Relaxed structures from a DFT study of Me-amd adsorbed on Al/Ni-terminated NiAl(110)

They can include metastable forms and reference structures, such as a clean host or a free molecule. Learned potentials proposed many of the starting structures, and made any amorphous part.

A slab (Al32C4H9N2Ni32), relaxed in rev-vdW-DF2 with the first 32 atoms held:
79
Lattice="9.9787 0 0 -3.3262 9.408 0 0 0 25" pbc="T T F"
Ni 0 0 6
Al 2.495 0 6
Ni 4.989 0 6
Al 7.484 0 6
Al -0.832 2.352 6
Ni 1.663 2.352 6
Al 4.158 2.352 6
Ni 6.652 2.352 6
Ni -1.663 4.704 6
Al 0.832 4.704 6
Ni 3.326 4.704 6
Al 5.821 4.704 6
Al -2.495 7.056 6
Ni 0 7.056 6
Al 2.495 7.056 6
Ni 4.989 7.056 6
Al 0.832 1.176 8.037
Ni 3.326 1.176 8.037
Al 5.821 1.176 8.037
Ni 8.316 1.176 8.037
Ni 0 3.528 8.037
Al 2.495 3.528 8.037
Ni 4.989 3.528 8.037
Al 7.484 3.528 8.037
Al -0.832 5.88 8.037
Ni 1.663 5.88 8.037
Al 4.158 5.88 8.037
Ni 6.653 5.88 8.037
Ni -1.663 8.232 8.037
Al 0.832 8.232 8.037
Ni 3.326 8.232 8.037
Al 5.821 8.232 8.037
Ni 0 0 10.024
Al 7.486 0.006 10.043
Ni 1.644 2.351 10.013
Ni -1.663 4.704 10.015
Al 0.826 4.694 10.03
Ni 3.327 4.704 10.004
Al 5.827 4.714 10.031
Ni 5.009 7.057 10.014
Al -0.833 9.402 10.043
Al 4.153 2.348 10.058
Ni 6.633 2.336 10.061
Al 9.139 2.35 10.052
Al -2.486 7.058 10.052
Ni 0.02 7.071 10.062
Al 2.5 7.061 10.059
Ni 4.99 0.001 10.161
Ni 3.272 1.167 11.934
Ni 5.007 3.57 11.93
Ni 1.646 5.836 11.931
Ni 3.382 8.242 11.936
Ni 8.304 1.17 11.974
Ni 0.004 3.527 11.969
Ni 6.65 5.88 11.969
Ni -1.651 8.236 11.974
Al 2.504 3.522 12.13
Al 7.501 3.533 12.122
Al -0.847 5.874 12.124
Al 4.15 5.885 12.13
Al 0.818 1.175 12.164
Al 5.836 8.232 12.164
Al 5.801 1.18 12.383
Al 0.855 8.227 12.378
N 5.353 1.104 14.298
H 1.108 6.223 14.331
N 1.28 8.308 14.296
H 5.763 3.157 14.369
C 4.955 0.009 14.959
C 1.116 7.061 15.047
C 5.539 2.335 15.066
H 4.627 2.625 15.614
H 0.163 7.029 15.605
H 1.954 6.88 15.738
H 6.378 2.257 15.779
C 4.897 0.059 16.465
H 4.239 0.881 16.782
H 5.893 0.266 16.886
H 1.19 8.542 16.903

A slab (Al32C4H9N2Ni32), relaxed in rev-vdW-DF2 with the first 32 atoms held:
79
Lattice="9.9787 0 0 -3.3262 9.408 0 0 0 25" pbc="T T F"
Ni 0 0 6
Al 2.495 0 6
Ni 4.989 0 6
Al 7.484 0 6
Al -0.832 2.352 6
Ni 1.663 2.352 6
Al 4.158 2.352 6
Ni 6.652 2.352 6
Ni -1.663 4.704 6
Al 0.832 4.704 6
Ni 3.326 4.704 6
Al 5.821 4.704 6
Al -2.495 7.056 6
Ni 0 7.056 6
Al 2.495 7.056 6
Ni 4.989 7.056 6
Al 0.832 1.176 8.037
Ni 3.326 1.176 8.037
Al 5.821 1.176 8.037
Ni 8.316 1.176 8.037
Ni 0 3.528 8.037
Al 2.495 3.528 8.037
Ni 4.989 3.528 8.037
Al 7.484 3.528 8.037
Al -0.832 5.88 8.037
Ni 1.663 5.88 8.037
Al 4.158 5.88 8.037
Ni 6.653 5.88 8.037
Ni -1.663 8.232 8.037
Al 0.832 8.232 8.037
Ni 3.326 8.232 8.037
Al 5.821 8.232 8.037
Ni 0 0 10.016
Al 2.493 0.002 10.047
Al 7.485 0 10.046
Ni 1.648 2.361 10.016
Al 4.154 2.352 10.049
Al 9.143 2.353 10.045
Ni -1.663 4.704 10.013
Al 0.829 4.705 10.043
Ni 3.326 4.704 10.013
Al 5.824 4.704 10.041
Ni 5.003 7.047 10.014
Al -2.492 7.054 10.044
Al 2.496 7.055 10.046
Ni 6.633 2.328 10.062
Ni 0.018 7.082 10.062
Ni 4.989 0 10.159
Ni 3.289 1.197 11.934
Ni 4.991 3.539 11.948
Ni 3.36 8.211 11.924
Ni 8.315 1.178 11.955
Ni 0.001 3.528 11.97
Ni 1.661 5.876 11.951
Ni 6.652 5.88 11.969
Ni -1.669 8.231 11.953
Al 7.492 3.534 12.112
Al -0.836 5.872 12.111
Al 4.158 5.876 12.149
Al 0.822 1.174 12.154
Al 2.495 3.536 12.151
Al 5.826 8.233 12.151
Al 5.802 1.168 12.399
Al 0.835 8.249 12.405
N 5.667 0.953 14.343
N 1.045 8.415 14.348
H 6.385 2.91 14.529
H -0.425 6.938 14.548
C 1.786 9.328 14.989
C 6.307 2 15.143
C 0.376 7.389 15.152
H 7.328 1.725 15.462
H 1.059 6.575 15.453
H 5.709 2.269 16.027
H -0.104 7.813 16.047
C 2.015 9.178 16.476
H 6.293 0.221 16.775
H 2.034 8.121 16.762
H 4.541 0.259 17.055

A slab (Al32C4H9N2Ni32), relaxed in rev-vdW-DF2 with the first 32 atoms held:
79
Lattice="9.9787 0 0 -3.3262 9.408 0 0 0 25" pbc="T T F"
Ni 0 0 6
Al 2.495 0 6
Ni 4.989 0 6
Al 7.484 0 6
Al -0.832 2.352 6
Ni 1.663 2.352 6
Al 4.158 2.352 6
Ni 6.652 2.352 6
Ni -1.663 4.704 6
Al 0.832 4.704 6
Ni 3.326 4.704 6
Al 5.821 4.704 6
Al -2.495 7.056 6
Ni 0 7.056 6
Al 2.495 7.056 6
Ni 4.989 7.056 6
Al 0.832 1.176 8.037
Ni 3.326 1.176 8.037
Al 5.821 1.176 8.037
Ni 8.316 1.176 8.037
Ni 0 3.528 8.037
Al 2.495 3.528 8.037
Ni 4.989 3.528 8.037
Al 7.484 3.528 8.037
Al -0.832 5.88 8.037
Ni 1.663 5.88 8.037
Al 4.158 5.88 8.037
Ni 6.653 5.88 8.037
Ni -1.663 8.232 8.037
Al 0.832 8.232 8.037
Ni 3.326 8.232 8.037
Al 5.821 8.232 8.037
Al 4.152 2.342 10.031
Al -0.826 2.361 10.031
Ni 1.663 2.352 10.015
Ni 6.653 2.352 10.005
Ni -1.644 4.705 10.014
Al -2.492 7.062 10.043
Ni 0 7.056 10.024
Al 2.493 7.05 10.043
Ni 1.644 9.407 10.013
Al 0.84 4.706 10.052
Ni 3.346 4.719 10.062
Al 5.826 4.709 10.06
Al -0.84 9.406 10.052
Al 4.153 9.404 10.057
Ni 6.633 9.392 10.061
Ni 4.99 7.057 10.161
Ni 8.333 1.217 11.93
Ni 4.972 3.485 11.931
Ni 6.708 5.891 11.937
Ni 3.273 8.225 11.934
Ni 3.33 1.175 11.969
Ni -0.003 3.528 11.969
Ni 1.675 5.884 11.973
Ni -1.675 8.226 11.974
Al 0.848 1.181 12.121
Al 5.83 1.17 12.13
Al 2.48 3.522 12.124
Al 7.476 3.533 12.131
Al -0.816 5.88 12.165
Al 0.818 8.232 12.163
Al 4.181 5.875 12.376
Al 5.801 8.236 12.386
H 4.446 3.873 14.336
N 4.595 5.96 14.295
N 5.352 8.161 14.301
H 9.136 0.796 14.379
C 4.428 4.714 15.049
C 4.941 7.069 14.959
C 5.545 9.39 15.071
H 7.95 0.298 15.588
H 3.462 4.673 15.583
H 5.25 4.547 15.761
H 6.358 9.294 15.81
C 4.866 7.119 16.465
H 4.271 7.988 16.78
H 4.409 6.223 16.891
H 5.87 7.243 16.9

A slab (Al32C4H9N2Ni32), relaxed in rev-vdW-DF2 with the first 32 atoms held:
79
Lattice="9.9787 0 0 -3.3262 9.408 0 0 0 25" pbc="T T F"
Ni 0 0 6
Al 2.495 0 6
Ni 4.989 0 6
Al 7.484 0 6
Al -0.832 2.352 6
Ni 1.663 2.352 6
Al 4.158 2.352 6
Ni 6.652 2.352 6
Ni -1.663 4.704 6
Al 0.832 4.704 6
Ni 3.326 4.704 6
Al 5.821 4.704 6
Al -2.495 7.056 6
Ni 0 7.056 6
Al 2.495 7.056 6
Ni 4.989 7.056 6
Al 0.832 1.176 8.037
Ni 3.326 1.176 8.037
Al 5.821 1.176 8.037
Ni 8.316 1.176 8.037
Ni 0 3.528 8.037
Al 2.495 3.528 8.037
Ni 4.989 3.528 8.037
Al 7.484 3.528 8.037
Al -0.832 5.88 8.037
Ni 1.663 5.88 8.037
Al 4.158 5.88 8.037
Ni 6.653 5.88 8.037
Ni -1.663 8.232 8.037
Al 0.832 8.232 8.037
Ni 3.326 8.232 8.037
Al 5.821 8.232 8.037
Al 2.498 0.005 10.043
Ni 4.99 -0.001 10.024
Ni 6.634 2.35 10.014
Ni -1.662 4.703 10.005
Al 0.838 4.713 10.031
Ni 3.327 4.703 10.015
Al 5.815 4.694 10.03
Ni 0.021 7.056 10.014
Al 4.157 9.402 10.043
Ni 1.644 2.335 10.061
Al 4.15 2.349 10.052
Al 9.143 2.348 10.057
Al -2.489 7.06 10.06
Al 2.504 7.057 10.052
Ni 5.01 7.071 10.063
Ni 0.002 0.001 10.161
Ni 8.264 1.168 11.934
Ni 0.017 3.566 11.931
Ni 6.636 5.835 11.931
Ni -1.606 8.242 11.936
Ni 3.316 1.169 11.973
Ni 4.994 3.526 11.969
Ni 1.661 5.879 11.969
Ni 3.339 8.236 11.974
Al 2.512 3.532 12.12
Al 7.494 3.521 12.132
Al -0.838 5.884 12.13
Al 4.143 5.873 12.124
Al 5.808 1.175 12.163
Al 0.848 8.231 12.164
Al 0.812 1.18 12.387
Al 5.845 8.229 12.376
N 0.388 1.095 14.306
H 6.134 6.216 14.323
N 6.278 8.305 14.292
H 0.873 3.131 14.394
C 9.963 -0.001 14.96
C 6.122 7.054 15.04
C 0.605 2.316 15.083
H -0.307 2.641 15.611
H 5.162 7.008 15.585
H 6.952 6.885 15.743
H 1.425 2.204 15.813
C 9.924 0.025 16.468
H 9.416 0.934 16.818
H 0.967 0.049 16.88
H 6.075 8.57 16.886

A slab (Al32C4H9N2Ni32), relaxed in rev-vdW-DF2 with the first 32 atoms held:
79
Lattice="9.9787 0 0 -3.3262 9.408 0 0 0 25" pbc="T T F"
Ni 0 0 6
Al 2.495 0 6
Ni 4.989 0 6
Al 7.484 0 6
Al -0.832 2.352 6
Ni 1.663 2.352 6
Al 4.158 2.352 6
Ni 6.652 2.352 6
Ni -1.663 4.704 6
Al 0.832 4.704 6
Ni 3.326 4.704 6
Al 5.821 4.704 6
Al -2.495 7.056 6
Ni 0 7.056 6
Al 2.495 7.056 6
Ni 4.989 7.056 6
Al 0.832 1.176 8.037
Ni 3.326 1.176 8.037
Al 5.821 1.176 8.037
Ni 8.316 1.176 8.037
Ni 0 3.528 8.037
Al 2.495 3.528 8.037
Ni 4.989 3.528 8.037
Al 7.484 3.528 8.037
Al -0.832 5.88 8.037
Ni 1.663 5.88 8.037
Al 4.158 5.88 8.037
Ni 6.653 5.88 8.037
Ni -1.663 8.232 8.037
Al 0.832 8.232 8.037
Ni 3.326 8.232 8.037
Al 5.821 8.232 8.037
Ni 0.019 0.037 9.989
Al 7.491 0.004 10.017
Al -0.826 2.38 10.041
Ni 1.664 2.351 10.017
Al 0.836 4.698 10.046
Ni 0.009 7.045 10.021
Al 2.489 7.031 10.04
Al -0.829 9.402 10.038
Ni 1.649 9.359 9.986
Al 4.158 2.334 10.069
Ni 6.653 2.39 10.104
Ni 3.371 4.694 10.103
Ni 8.291 4.725 10.085
Ni 4.983 7.025 10.066
Al -2.488 7.073 10.056
Al 5.822 4.694 10.151
Ni 8.331 1.216 11.923
Ni 3.34 8.213 11.921
Al 5.812 1.036 12.02
Ni 3.297 1.098 11.982
Ni 0.013 3.536 11.989
Ni 1.656 5.85 11.977
Ni 6.732 5.986 12.036
Ni -1.635 8.283 11.981
Al 5.843 8.332 12.033
Al 2.484 3.487 12.129
Al 0.829 1.192 12.178
Ni 4.954 3.3 12.158
Al 7.543 3.571 12.249
Al -0.809 5.911 12.17
Al 4.114 5.931 12.191
Al 0.845 8.196 12.176
N 5.415 5.654 13.595
N 6.289 3.415 13.775
C 5.221 4.272 13.957
H 7.333 1.719 14.446
H 5.739 7.56 14.452
H 5.59 1.663 14.832
C 6.468 2.325 14.753
C 5.64 6.513 14.777
H 3.377 4.67 14.989
H 3.881 2.967 15.054
C 4.246 4.002 15.082
H 6.578 6.23 15.286
H 4.802 6.467 15.492
H 6.674 2.765 15.743
H 4.709 4.176 16.07
